Relaxed structures: Fdd2 PdF4(100) on P3221 SiO2(10-10)

2 cells of PdF4(100) on 2 of SiO2(10-10), with [01-1] along [0001]; the film is strained by +1.7% and −2.1% in the plane and +0.8% along its normal. The learned potential PET-MAD placed the film on the substrate, for up to three pairs of terminations. DFT then relaxed up to 6 Å on each side of the interface, with the rest of the substrate held and the rest of the film rigid, and the same atoms of each slab alone.

The strained slab of Fdd2 PdF4(100) alone (80 F and 20 Pd atoms), relaxed in r2SCAN+rVV10:
100
Lattice="0 5.3827 0 -9.748 0 0 0 0 38.4" pbc="T T F"
F -7.753 1.277 7.598
F -2.883 3.974 7.602
F -5.439 0.016 8.049
F -0.57 2.709 8.048
F -5.639 2.661 8.414
F -0.767 5.354 8.417
Pd -6.534 1.161 8.973
Pd -1.663 3.854 8.974
F -2.86 2.235 9.558
F -7.735 4.928 9.559
F -7.918 2.203 10.025
F -3.045 4.893 10.029
F -5.259 1.022 10.511
F -0.385 3.711 10.51
Pd -3.36 1.116 11.042
Pd -8.234 3.807 11.041
F -1.622 1.169 11.701
F -6.495 3.858 11.7
F -3.988 2.591 12.203
F -8.862 5.281 12.204
F -8.932 2.593 12.429
F -4.058 5.286 12.43
F -6.583 1.196 12.463
F -1.709 3.887 12.463
Pd -8.094 1.218 13.507
Pd -3.22 3.91 13.507
F -0.07 1.215 14.547
F -4.944 3.906 14.547
F -5.021 1.184 14.645
F -7.463 2.528 14.628
F -0.147 3.876 14.645
F -2.589 5.219 14.628
F -2.507 2.56 14.714
F -7.381 5.252 14.714
Pd -0.779 2.558 15.765
Pd -5.653 5.25 15.765
F -9.036 2.415 16.849
F -4.162 5.107 16.849
F -1.633 1.117 16.869
F -6.507 3.808 16.869
F -6.498 1.12 16.979
F -4.16 2.415 17.001
F -1.624 3.812 16.979
F -9.034 5.106 17.001
Pd -5.652 2.562 18.085
Pd -0.778 5.253 18.085
F -7.381 2.561 19.131
F -2.507 5.252 19.131
F -0.152 1.182 19.213
F -2.584 2.53 19.23
F -5.026 3.874 19.213
F -7.458 5.221 19.23
F -4.944 1.215 19.298
F -0.07 3.906 19.298
Pd -3.216 1.212 20.349
Pd -8.09 3.904 20.349
F -1.725 1.07 21.434
F -6.599 3.761 21.434
F -8.944 2.463 21.453
F -4.07 5.154 21.453
F -6.597 1.069 21.586
F -4.061 2.466 21.564
F -1.723 3.761 21.586
F -8.935 5.157 21.564
Pd -8.089 1.216 22.669
Pd -3.215 3.907 22.669
F -0.07 1.215 23.716
F -4.944 3.906 23.716
F -5.021 1.184 23.814
F -7.463 2.528 23.797
F -0.147 3.876 23.814
F -2.589 5.219 23.797
F -2.507 2.56 23.883
F -7.381 5.252 23.883
Pd -0.779 2.558 24.933
Pd -5.653 5.25 24.933
F -8.984 2.562 25.942
F -4.11 5.253 25.942
F -6.503 1.279 25.951
F -1.629 3.97 25.951
F -1.576 1.31 26.337
F -6.45 4.001 26.337
F -4.17 2.594 26.672
F -9.044 5.285 26.672
Pd -5.864 2.436 27.404
Pd -0.99 5.127 27.404
F -7.779 2.063 27.963
F -2.905 4.754 27.963
F -5.511 0.698 28.254
F -0.637 3.39 28.254
F -0.461 0.762 29.002
F -5.335 3.454 29.002
Pd -9.044 2.446 29.47
Pd -4.17 5.137 29.47
F -3.307 1.374 29.699
F -8.181 4.065 29.699
F -7.958 1.428 30.569
F -3.084 4.119 30.569
F -5.362 0.023 30.828
F -0.488 2.714 30.828

The interface (80 F, 60 O, 20 Pd and 30 Si atoms), relaxed in r2SCAN+rVV10:
190
Lattice="0 5.3827 0 -9.748 0 0 0 0 57.6" pbc="T T F"
O -8.764 3.945 6.65
O -3.89 3.945 6.65
O -6.995 0.761 6.889
O -2.122 0.761 6.889
Si -8.28 5.165 7.439
Si -3.406 5.165 7.439
O -9.342 1.032 7.746
O -4.468 1.032 7.746
Si -5.91 1.584 7.657
Si -1.036 1.584 7.657
O -6.19 2.802 8.601
O -1.316 2.802 8.601
O -7.778 4.863 9.004
O -2.904 4.863 9.004
Si -7.112 3.586 9.699
Si -2.238 3.586 9.699
O -8.122 2.469 10.274
O -3.248 2.469 10.274
O -6.176 4.16 10.885
O -1.302 4.16 10.885
O -5.216 1.18 11.408
O -0.342 1.18 11.408
Si -8.619 1.802 11.653
Si -3.745 1.802 11.653
Si -6.179 0 11.954
Si -1.305 0 11.954
O -7.656 0.604 12.18
O -2.782 0.604 12.18
O -8.641 2.984 12.748
O -3.767 2.984 12.748
O -5.636 4.779 13.346
O -0.762 4.779 13.346
Si -9.575 3.588 13.915
Si -4.701 3.588 13.915
O -5.636 2.398 14.483
O -0.762 2.398 14.483
O -8.641 4.193 15.081
O -3.767 4.193 15.081
O -7.656 1.19 15.649
O -2.782 1.19 15.649
Si -6.179 1.794 15.875
Si -1.305 1.794 15.875
Si -8.616 0 16.175
Si -3.742 0 16.175
O -5.219 0.604 16.401
O -0.345 0.604 16.401
O -6.204 2.984 16.969
O -1.33 2.984 16.969
O -8.073 4.779 17.567
O -3.199 4.779 17.567
Si -7.138 3.588 18.136
Si -2.264 3.588 18.136
O -8.073 2.398 18.704
O -3.199 2.398 18.704
O -6.204 4.193 19.302
O -1.33 4.193 19.302
O -5.219 1.19 19.87
O -0.345 1.19 19.87
Si -8.616 1.794 20.096
Si -3.742 1.794 20.096
Si -6.179 0 20.396
Si -1.305 0 20.396
O -7.656 0.604 20.622
O -2.782 0.604 20.622
O -8.641 2.984 21.19
O -3.767 2.984 21.19
O -5.646 4.763 21.787
O -0.776 4.775 21.787
Si -9.549 3.62 22.358
Si -4.662 3.621 22.376
O -5.54 2.413 23.017
O -0.694 2.42 22.974
O -8.564 4.299 23.437
O -3.697 4.317 23.467
O -7.506 1.172 24.344
O -2.653 1.236 24.329
Si -6.036 1.833 24.442
Si -1.167 1.863 24.416
Si -8.546 5.351 24.663
Si -3.623 5.371 24.697
O -0.234 0.642 24.892
O -5.07 0.653 24.968
O -6.042 3.11 25.448
O -1.071 3.138 25.417
O -8.185 4.502 25.99
O -3.167 4.549 26.011
Si -6.916 3.766 26.63
Si -1.968 3.682 26.657
F -6.21 5.113 27.366
O -2.361 2.383 27.547
F -1.205 4.746 27.579
F -9.53 1.521 27.683
O -6.972 2.854 27.936
F -4.39 3.572 28.23
Pd -1.244 1.495 28.836
Pd -5.935 4.085 29.12
F -0.599 2.989 29.682
F -7.738 4.399 29.969
F -5.117 0.085 30.115
F -2.858 1.503 30.053
F -0.362 0.286 30.162
F -7.813 1.647 30.167
F -2.827 4.218 30.222
F -5.396 2.846 30.475
Pd -8.432 0.286 31.247
Pd -3.526 2.875 31.281
F -1.943 2.804 32.226
F -6.912 0.213 32.298
F -4.372 1.466 32.407
F -9.236 4.191 32.362
F -9.269 1.521 32.48
F -6.896 2.888 32.535
F -4.324 4.13 32.525
F -2.008 0.144 32.55
Pd -3.516 0.222 33.609
Pd -8.401 2.937 33.596
F -5.237 0.242 34.637
F -0.363 2.933 34.637
F -0.441 0.211 34.735
F -2.882 1.555 34.718
F -5.315 2.903 34.735
F -7.756 4.246 34.718
F -7.674 1.587 34.804
F -2.8 4.279 34.804
Pd -5.946 1.585 35.854
Pd -1.072 4.276 35.854
F -4.456 1.442 36.939
F -9.33 4.134 36.939
F -6.8 0.144 36.959
F -1.926 2.835 36.959
F -1.918 0.147 37.069
F -9.327 1.442 37.091
F -6.792 2.838 37.069
F -4.453 4.133 37.091
Pd -1.071 1.588 38.175
Pd -5.945 4.28 38.175
F -2.8 1.587 39.221
F -7.674 4.279 39.221
F -5.319 0.209 39.302
F -7.752 1.557 39.319
F -0.445 2.901 39.302
F -2.878 4.248 39.319
F -0.363 0.241 39.388
F -5.237 2.933 39.388
Pd -8.383 0.239 40.438
Pd -3.509 2.931 40.438
F -6.893 0.097 41.523
F -4.363 1.489 41.543
F -2.019 2.788 41.523
F -9.237 4.181 41.543
F -2.016 0.096 41.675
F -9.229 1.493 41.653
F -6.89 2.788 41.675
F -4.355 4.184 41.653
Pd -3.508 0.243 42.759
Pd -8.382 2.934 42.759
F -5.237 0.242 43.805
F -0.363 2.933 43.805
F -0.441 0.211 43.903
F -2.882 1.555 43.886
F -5.315 2.903 43.903
F -7.756 4.246 43.886
F -7.674 1.587 43.972
F -2.8 4.279 43.972
Pd -5.946 1.585 45.023
Pd -1.072 4.276 45.023
F -1.923 0.306 46.041
F -4.403 1.589 46.031
F -6.797 2.997 46.041
F -9.277 4.28 46.031
F -6.744 0.337 46.427
F -1.87 3.028 46.427
F -9.338 1.621 46.762
F -4.464 4.312 46.762
Pd -1.284 1.463 47.494
Pd -6.158 4.154 47.494
F -3.198 1.09 48.052
F -8.072 3.781 48.052
F -5.804 2.417 48.344
F -0.93 5.108 48.344
F -0.754 2.48 49.091
F -5.628 5.172 49.091
Pd -4.464 1.472 49.559
Pd -9.338 4.164 49.559
F -8.474 0.401 49.788
F -3.6 3.092 49.788
F -3.377 0.455 50.658
F -8.251 3.146 50.658
F -5.655 1.741 50.917
F -0.781 4.433 50.917
